Relaxed surfaces of NdAg2Ge2 (I4/mmm)

Miller indices refer to the conventional cell with roughly a = 4.3 Å, c = 11.0 Å. A slab's termination, or an adsorbate's site, needn't be the most stable one. Unless it was free, the lattice is the bulk crystal's, which may come from another functional.

A (103) slab (12 Ag, 12 Ge and 6 Nd atoms), relaxed in r2SCAN:
30
Lattice="4.2858 0 0 -2.1429 8.4766 0 0 0 30.8838" pbc="T T F"
Ge -0.001 7.469 7.989
Ag 2.142 1.711 8.07
Ge -0.001 3.016 8.636
Nd 2.142 5.34 8.603
Ag 0 0.174 9.015
Ag -0.001 7.014 10.606
Ge -0.001 4.314 10.742
Nd 2.143 1.946 11.236
Ge 2.142 8.042 11.672
Ag 2.142 5.381 11.957
Ag 0 3.762 13.331
Ge 0 1.122 13.558
Nd -0.001 7.207 14.055
Ge 2.143 4.783 14.521
Ag 2.143 2.139 14.725
Ag 0 0.538 16.158
Ge 2.143 6.37 16.363
Nd 0.001 3.946 16.829
Ge 2.143 1.555 17.325
Ag 0 7.391 17.553
Ag 2.143 5.772 18.926
Ge 2.143 3.111 19.211
Nd 0 0.731 19.647
Ge 0.001 6.839 20.141
Ag 0.001 4.14 20.278
Ag 2.143 2.502 21.869
Ge 0.001 8.138 22.248
Nd 2.143 5.814 22.281
Ag 0.001 0.966 22.814
Ge 0.001 3.684 22.895

A (112) slab (12 Ag, 12 Ge and 6 Nd atoms), relaxed in r2SCAN:
30
Lattice="6.0611 0 0 0 6.3015 0 0 0 29.9745" pbc="T T F"
Ge 0 3.76 7.56
Ag 1.48 1.766 8.409
Ag 4.581 1.766 8.409
Nd 3.031 4.759 8.482
Ge 0 5.875 8.728
Ge 3.031 2.291 10.433
Ag 1.473 0.208 10.956
Ag 4.588 0.208 10.956
Nd 0 3.411 11.068
Ge 3.031 4.453 11.574
Ge 0 0.863 13.058
Nd 3.031 1.918 13.668
Ag 1.525 5.094 13.667
Ag 4.536 5.094 13.667
Ge 0 2.998 14.226
Ge 3.031 5.704 15.749
Nd 0 0.482 16.307
Ag 1.506 3.608 16.308
Ag 4.555 3.608 16.308
Ge 3.031 1.538 16.916
Ge 0 4.249 18.401
Nd 3.031 5.291 18.906
Ag 1.558 2.193 19.018
Ag 4.503 2.193 19.018
Ge 0 0.109 19.541
Ge 3.031 2.827 21.247
Nd 0 3.943 21.492
Ag 1.55 0.635 21.566
Ag 4.511 0.635 21.566
Ge 3.031 4.942 22.414

A (001) slab (12 Ag, 12 Ge and 6 Nd atoms), relaxed in r2SCAN:
30
Lattice="6.0611 0 0 0 6.0611 0 0 0 32.0946" pbc="T T F"
Ag 1.515 1.515 8.332
Ag 1.515 4.546 8.332
Ge 5.696 0 9.185
Ge 3.395 3.031 9.185
Nd 3.046 0 10.695
Nd 6.046 3.031 10.695
Ge 0.038 0 11.669
Ge 2.993 3.031 11.669
Ag 1.515 1.515 13.331
Ag 4.546 1.515 13.288
Ag 1.515 4.546 13.331
Ag 4.546 4.546 13.288
Ge 3.04 0 14.831
Ge 6.052 3.031 14.831
Nd 6.057 0 16.047
Nd 3.035 3.031 16.047
Ge 3.04 0 17.264
Ge 6.052 3.031 17.264
Ag 1.515 1.515 18.764
Ag 4.546 1.515 18.807
Ag 1.515 4.546 18.764
Ag 4.546 4.546 18.807
Ge 0.038 0 20.425
Ge 2.993 3.031 20.425
Nd 3.046 0 21.399
Nd 6.046 3.031 21.399
Ge 5.696 0 22.91
Ge 3.395 3.031 22.91
Ag 1.515 1.515 23.763
Ag 1.515 4.546 23.763

A (114) slab (24 Ag, 24 Ge and 12 Nd atoms), relaxed in r2SCAN:
60
Lattice="8.7433 0 0 -4.2017 11.3707 0 0 0 27.7693" pbc="T T F"
Nd 0.081 0.031 8.083
Ge -0.309 2.928 8.602
Ge -2.538 8.945 8.568
Ge 3.873 4.62 8.724
Ge 1.824 10.417 8.657
Ag -0.813 10.994 8.839
Ag 2.311 2.47 8.859
Ag 0.146 8.389 8.944
Ag 1.311 5.094 8.952
Nd 3.542 7.754 9.81
Nd 5.648 2.101 9.85
Ge 5.268 5.19 10.603
Ag -0.907 4.483 10.695
Ag -1.979 7.396 10.661
Ge 3.124 10.841 10.723
Ag 0.158 1.654 10.93
Ge 0.578 6.686 10.863
Ag -3.005 10.196 10.912
Ge 2.708 0.991 10.962
Nd 2.434 4.109 11.892
Nd 0.325 9.833 11.861
Ge 4.289 1.595 12.738
Ge 2.135 7.245 12.662
Ag 5.774 3.789 12.817
Ag 4.708 6.568 12.823
Ag 6.836 0.885 12.901
Ag 3.651 9.426 12.902
Ge -0.434 3.09 12.988
Ge -2.522 8.734 12.981
Nd -0.732 6.209 13.811
Nd 1.412 0.504 13.958
Ge 1.114 3.622 14.781
Ge -1 9.349 14.788
Ag 4.715 0.144 14.947
Ag 2.587 5.827 14.868
Ag 1.57 8.657 14.867
Ag 3.649 2.924 14.952
Ge 5.135 5.118 15.031
Ge 3.086 10.838 15.107
Nd 6.989 2.604 15.878
Nd 4.897 8.251 15.909
Ag 0.522 5.059 16.839
Ge -2.028 5.722 16.807
Ge 0.102 0.027 16.906
Ag -0.517 7.887 16.857
Ge 2.097 7.243 17.047
Ag 1.587 2.23 17.074
Ag -1.543 10.687 17.108
Ge 4.155 1.523 17.166
Nd 3.775 4.612 17.919
Nd 1.68 10.33 17.959
Ag 8.112 1.619 18.817
Ag 5.076 9.694 18.825
Ag 7.112 4.243 18.911
Ag 6.034 7.09 18.93
Ge 5.55 2.093 19.046
Ge 3.397 7.667 19.112
Ge 0.988 3.785 19.167
Ge -0.984 9.139 19.201
Nd 0.599 6.682 19.687
